Relaxed structures: Pnma SrSnO3(001) on P42/mnm SnO2(100)

1 cell of SrSnO3(001) on 3 of SnO2(100), with [100] along [01-1]; the film is strained by +1.8% and −2.9% in the plane and +0.5% along its normal. The learned potential PET-MAD placed the film on the substrate, for up to three pairs of terminations. DFT then relaxed up to 6 Å on each side of the interface, with the rest of the substrate held and the rest of the film rigid, and the same atoms of each slab alone.

The interface (90 O, 38 Sn and 14 Sr atoms), relaxed in r2SCAN+rVV10:
142
Lattice="3.2048 4.7519 0 -6.4097 4.7519 0 0 0 53.76" pbc="T T F"
O -0.001 1.725 7.423
O -3.206 6.477 7.423
O -0.001 6.477 7.423
Sn -1.603 2.321 8.458
Sn -4.808 7.073 8.458
Sn -1.603 7.073 8.458
O -3.205 3.425 9.317
O 0 3.425 9.317
O -3.205 8.177 9.317
O -4.809 5.725 9.975
O -1.604 5.725 9.975
O 1.601 5.725 9.975
Sn -0.001 0.005 10.86
Sn -3.206 4.757 10.86
Sn -0.001 4.757 10.86
O -4.809 3.822 11.767
O -1.604 3.822 11.767
O 1.601 3.822 11.767
O 0 1.451 12.319
O -3.205 6.203 12.319
O 0 6.203 12.319
Sn -1.602 2.376 13.232
Sn 1.602 2.376 13.232
Sn -1.602 7.128 13.232
O -3.205 3.299 14.155
O 0 3.3 14.155
O -3.205 8.052 14.155
O -4.807 5.676 14.684
O -1.602 5.676 14.684
O 1.602 5.676 14.684
Sn 0 0 15.607
Sn -3.205 4.752 15.607
Sn 0 4.752 15.607
O -4.807 3.828 16.531
O -1.602 3.828 16.531
O 1.602 3.828 16.531
O 0 1.452 17.06
O -3.205 6.204 17.06
O 0 6.204 17.06
Sn -1.602 2.376 17.983
Sn 1.602 2.376 17.983
Sn -1.602 7.128 17.983
O -3.205 3.299 18.907
O 0 3.3 18.907
O -3.205 8.052 18.907
O -4.807 5.676 19.436
O -1.602 5.676 19.436
O 1.602 5.676 19.436
Sn 0 0 20.36
Sn -3.205 4.752 20.36
Sn 0 4.752 20.36
O -4.813 3.835 21.268
O -1.603 3.819 21.264
O 1.609 3.808 21.266
O -0.002 1.417 21.833
O -3.197 6.201 21.832
O -0.004 6.207 21.804
Sn -1.613 2.375 22.736
Sn -4.803 7.105 22.73
Sn -1.596 7.166 22.725
O 0.019 3.308 23.564
O -3.212 3.38 23.58
O -3.219 8.06 23.693
O 1.567 5.672 24.19
O -1.564 5.793 24.21
O -4.806 5.706 24.274
Sn -0.037 4.712 25.028
Sn 3.19 4.743 25.142
Sn -3.157 4.765 25.114
O -1.574 3.696 25.771
O 1.439 3.816 26.114
O -4.743 3.831 26.155
O -0.273 1.199 26.718
O -2.876 5.891 26.769
O -0.027 5.98 27.339
Sn -1.7 7.205 27.746
Sn 1.674 4.869 27.895
Sr -1.632 3.663 28.104
Sr -4.797 6.109 28.126
O -3.361 8.197 28.34
O -3.958 3.789 29.1
O 0.587 3.8 29.316
O -0.858 1.276 29.411
O -2.103 6.023 29.494
O -1.751 3.461 30.741
Sn -0.035 2.495 30.824
Sn -3.168 4.832 30.783
Sr 0.016 6.024 30.814
Sr -3.133 8.435 30.759
O -4.711 6.177 30.867
O -4.057 3.44 32.031
O -0.936 1.248 32.169
O 0.469 3.703 32.384
O -2.283 5.707 32.426
O -3.264 8.347 33.268
Sr -1.694 3.539 33.647
Sn 1.588 4.847 33.674
Sr -4.746 6.156 33.7
Sn -1.617 7.224 33.674
O 0.027 6.095 34.078
O -4.157 3.988 34.921
O -0.499 1.24 34.961
O 1.105 3.614 35.259
O -2.552 6.363 35.302
O -1.577 3.718 36.142
Sn -0.015 2.471 36.548
Sn -3.219 4.847 36.548
Sr -3.144 8.531 36.523
Sr -0.092 5.913 36.575
O -4.864 5.972 36.953
O -1.132 1.325 37.836
O -3.884 3.33 37.795
O 0.469 3.703 38.133
O -2.283 5.707 38.176
O -3.264 8.347 39.018
Sr -1.694 3.539 39.396
Sn 1.588 4.847 39.423
Sr -4.746 6.156 39.45
Sn -1.617 7.224 39.423
O 0.027 6.095 39.827
O -0.499 1.24 40.711
O -4.157 3.988 40.67
O 1.105 3.614 41.009
O -2.552 6.363 41.051
O -1.624 3.658 41.861
Sn -0.023 2.471 42.309
Sn -3.198 4.862 42.309
Sr -0.029 5.948 42.279
Sr -3.144 8.519 42.271
O -4.839 6.006 42.723
O -3.976 3.3 43.346
O 0.416 3.917 43.616
O -0.971 1.389 43.885
O -2.299 5.712 44.082
O -3.291 8.304 44.85
Sn -1.471 7.343 45.086
Sn 1.41 4.662 45.155
Sr -4.803 6.059 45.237
Sr -1.622 3.572 45.437
O 0.087 6.125 45.642
O -3.946 4.02 46.201
O 0.649 3.284 46.338

The strained slab of Pnma SrSnO3(001) alone (42 O, 14 Sn and 14 Sr atoms), relaxed in r2SCAN+rVV10:
70
Lattice="3.2048 4.7519 0 -6.4097 4.7519 0 0 0 33.6" pbc="T T F"
O -0.675 1.632 7.048
O -2.501 5.665 7.117
O -3.311 8.31 7.73
Sr -4.813 6.087 7.915
Sr -1.629 3.632 8.095
Sn 1.752 5 8.191
Sn -1.756 7.08 8.229
O 0.034 6.089 8.465
O -4.132 3.951 9.252
O 0.9 3.484 9.41
O -0.58 0.964 9.816
O -2.452 6.356 9.961
O -1.606 3.669 10.618
Sn -0.023 2.453 11.03
Sn -3.239 4.82 11.018
Sr -0.064 5.922 11.056
Sr -3.203 8.423 11.052
O -4.806 6.049 11.44
O -3.933 3.33 12.239
O -1.126 1.399 12.423
O 0.47 3.697 12.614
O -2.282 5.701 12.657
O -3.262 8.341 13.499
Sr -1.693 3.532 13.877
Sn 1.589 4.84 13.904
Sr -4.744 6.149 13.931
Sn -1.616 7.217 13.904
O 0.028 6.089 14.309
O -0.498 1.234 15.192
O -4.156 3.982 15.151
O 1.106 3.608 15.49
O -2.551 6.357 15.532
O -1.576 3.712 16.373
Sn -0.014 2.465 16.779
Sn -3.218 4.841 16.779
Sr -0.091 5.907 16.806
Sr -3.142 8.525 16.754
O -4.863 5.966 17.183
O -3.882 3.324 18.026
O -1.131 1.318 18.066
O 0.47 3.697 18.364
O -2.282 5.701 18.406
O -3.262 8.341 19.248
Sr -1.693 3.532 19.627
Sn 1.589 4.84 19.654
Sr -4.744 6.149 19.68
Sn -1.616 7.217 19.654
O 0.028 6.089 20.058
O -0.498 1.234 20.941
O -4.156 3.982 20.901
O 1.106 3.608 21.239
O -2.551 6.357 21.282
O -1.623 3.652 22.092
Sn -0.021 2.464 22.54
Sn -3.196 4.855 22.539
Sr -0.028 5.941 22.51
Sr -3.142 8.513 22.501
O -4.838 6 22.954
O -3.975 3.293 23.577
O 0.417 3.911 23.846
O -0.97 1.382 24.115
O -2.297 5.706 24.313
O -3.29 8.297 25.081
Sn -1.47 7.337 25.317
Sn 1.411 4.655 25.386
Sr -4.802 6.052 25.467
Sr -1.621 3.566 25.668
O 0.088 6.119 25.873
O -3.945 4.014 26.431
O 0.65 3.278 26.569

The interface (90 O, 38 Sn and 14 Sr atoms), relaxed in r2SCAN+rVV10:
142
Lattice="3.2048 4.7519 0 -6.4097 4.7519 0 0 0 51.84" pbc="T T F"
O -0.001 1.725 6.513
O -3.206 6.477 6.513
O -0.001 6.477 6.513
Sn -1.603 2.321 7.548
Sn -4.808 7.073 7.548
Sn -1.603 7.073 7.548
O -3.205 3.425 8.407
O 0 3.425 8.407
O -3.205 8.177 8.407
O -4.809 5.725 9.065
O -1.604 5.725 9.065
O 1.601 5.725 9.065
Sn -0.001 0.005 9.95
Sn -3.206 4.757 9.95
Sn -0.001 4.757 9.95
O -4.809 3.822 10.857
O -1.604 3.822 10.857
O 1.601 3.822 10.857
O 0 1.451 11.409
O -3.205 6.203 11.409
O 0 6.203 11.409
Sn -1.602 2.376 12.322
Sn 1.602 2.376 12.322
Sn -1.602 7.128 12.322
O -3.205 3.299 13.245
O 0 3.3 13.245
O -3.205 8.052 13.245
O -4.807 5.676 13.774
O -1.602 5.676 13.774
O 1.602 5.676 13.774
Sn 0 0 14.697
Sn -3.205 4.752 14.697
Sn 0 4.752 14.697
O -4.807 3.828 15.621
O -1.602 3.828 15.621
O 1.602 3.828 15.621
O 0 1.452 16.15
O -3.205 6.204 16.15
O 0 6.204 16.15
Sn -1.602 2.376 17.073
Sn 1.602 2.376 17.073
Sn -1.602 7.128 17.073
O -3.205 3.299 17.997
O 0 3.3 17.997
O -3.205 8.052 17.997
O -4.807 5.676 18.526
O -1.602 5.676 18.526
O 1.602 5.676 18.526
Sn 0 0 19.449
Sn -3.205 4.752 19.449
Sn 0 4.752 19.449
O -4.809 3.819 20.356
O -1.604 3.821 20.358
O 1.606 3.845 20.385
O 0.021 1.466 20.897
O -3.24 6.202 20.908
O 0.016 6.188 20.899
Sn -1.574 2.35 21.816
Sn -1.61 7.107 21.774
Sn 1.577 2.43 21.87
O -3.183 3.257 22.689
O -3.179 8.054 22.735
O -0.057 3.385 22.752
O -1.622 5.679 23.227
O 1.677 5.682 23.336
O -4.839 5.76 23.317
Sn -3.215 4.728 24.041
Sn 0.016 4.864 24.266
Sn -3.195 9.386 24.271
O 1.394 3.53 25.044
O -4.668 3.893 25.05
O -1.747 4.337 25.44
O 0.039 6.377 25.602
O -0.25 0.49 26.169
O -3.052 6.812 26.629
Sn -1.284 5.836 27.01
Sr -1.321 2.425 27.068
Sn 1.969 3.56 27.058
Sr -4.535 4.678 27.322
O 0.224 4.478 27.541
O 1.235 2.059 28.37
O -2.3 4.747 28.436
O -0.754 7.183 28.492
O 2.883 4.297 28.755
O -1.377 2.162 29.554
Sr -2.937 6.909 29.901
Sn 0.304 1.104 29.953
Sn -2.877 3.459 29.95
Sr 0.392 4.714 29.964
O -4.433 4.726 30.315
O 0.961 2.588 31.213
O -1.771 4.575 31.257
O -0.177 6.976 31.521
O 2.575 4.972 31.564
O -2.854 7.084 32.406
Sr -1.219 2.389 32.785
Sn 1.909 3.455 32.811
Sr -4.577 4.523 32.838
Sn -1.296 5.832 32.812
O 0.266 4.584 33.216
O 1.244 1.939 34.058
O -2.414 4.687 34.099
O 2.844 4.316 34.439
O -0.813 7.065 34.397
O -1.336 2.209 35.28
Sn 0.307 1.08 35.686
Sn -2.898 3.456 35.686
Sr 0.384 4.766 35.713
Sr -2.974 6.9 35.661
O -4.458 4.707 36.091
O 0.971 2.597 36.933
O -1.781 4.602 36.974
O 2.575 4.972 37.313
O -0.177 6.976 37.271
O -2.854 7.084 38.156
Sr -1.219 2.389 38.534
Sn 1.909 3.455 38.561
Sr -4.577 4.523 38.587
Sn -1.296 5.832 38.561
O 0.266 4.584 38.965
O 1.244 1.939 39.808
O -2.414 4.687 39.849
O -0.813 7.065 40.147
O 2.844 4.316 40.189
O -1.367 2.171 41.031
Sn 0.306 1.088 41.444
Sr 0.417 4.812 41.392
Sr -2.96 6.92 41.421
Sn -2.902 3.459 41.453
O -4.43 4.755 41.882
O 1.067 2.677 42.494
O -1.71 4.685 42.552
O 2.63 4.99 43.148
O -0.219 7.043 43.109
Sn 1.77 3.426 44.225
Sn -1.345 5.715 44.242
O -2.743 7.286 44.157
Sr -4.582 4.686 44.402
Sr -1.343 2.323 44.589
O 0.488 4.953 44.808
O 0.951 2.028 45.311
O -2.384 4.466 45.323

The strained slab of Pnma SrSnO3(001) alone (42 O, 14 Sn and 14 Sr atoms), relaxed in r2SCAN+rVV10:
70
Lattice="3.2048 4.7519 0 -6.4097 4.7519 0 0 0 33.6" pbc="T T F"
O 2.85 4.875 7.179
O -0.218 7.181 7.164
O -3.067 6.735 7.69
Sr -4.457 4.584 7.854
Sr -1.218 2.223 8.069
Sn -1.253 5.943 8.249
Sn 2.039 3.484 8.269
O 0.153 4.384 8.348
O 1.186 1.913 9.334
O -2.387 4.615 9.37
O -0.884 6.96 9.941
O 2.744 4.226 9.997
O -1.371 2.15 10.596
Sn 0.301 1.064 11.036
Sn -2.901 3.445 11.025
Sr 0.363 4.738 11.067
Sr -3.015 6.842 11.092
O -4.432 4.736 11.456
O 0.954 2.586 12.293
O -1.785 4.581 12.335
O -0.176 6.975 12.639
O 2.575 4.971 12.681
O -2.854 7.083 13.523
Sr -1.219 2.388 13.902
Sn 1.91 3.455 13.928
Sn -1.295 5.832 13.929
Sr -4.576 4.523 13.955
O 0.266 4.583 14.333
O 1.245 1.938 15.175
O -2.413 4.686 15.216
O -0.812 7.064 15.514
O 2.845 4.315 15.556
O -1.335 2.208 16.397
Sn 0.307 1.079 16.803
Sn -2.897 3.455 16.803
Sr 0.384 4.765 16.83
Sr -2.973 6.899 16.778
O -4.457 4.706 17.208
O 0.971 2.596 18.05
O -1.78 4.602 18.091
O 2.575 4.971 18.431
O -0.176 6.975 18.388
O -2.854 7.083 19.273
Sr -1.219 2.388 19.651
Sn 1.91 3.455 19.678
Sr -4.576 4.523 19.704
Sn -1.295 5.832 19.678
O 0.266 4.583 20.082
O 1.245 1.938 20.925
O -2.413 4.686 20.966
O 2.845 4.315 21.306
O -0.812 7.064 21.264
O -1.367 2.17 22.148
Sr 0.418 4.811 22.51
Sr -2.959 6.919 22.538
Sn 0.306 1.087 22.561
Sn -2.902 3.458 22.57
O -4.43 4.754 22.999
O 1.068 2.677 23.611
O -1.709 4.685 23.669
O -0.218 7.042 24.226
O 2.63 4.989 24.265
Sn 1.771 3.425 25.342
O -2.742 7.285 25.274
Sn -1.345 5.715 25.359
Sr -4.581 4.686 25.519
Sr -1.343 2.322 25.706
O 0.488 4.952 25.925
O 0.952 2.027 26.428
O -2.384 4.466 26.44
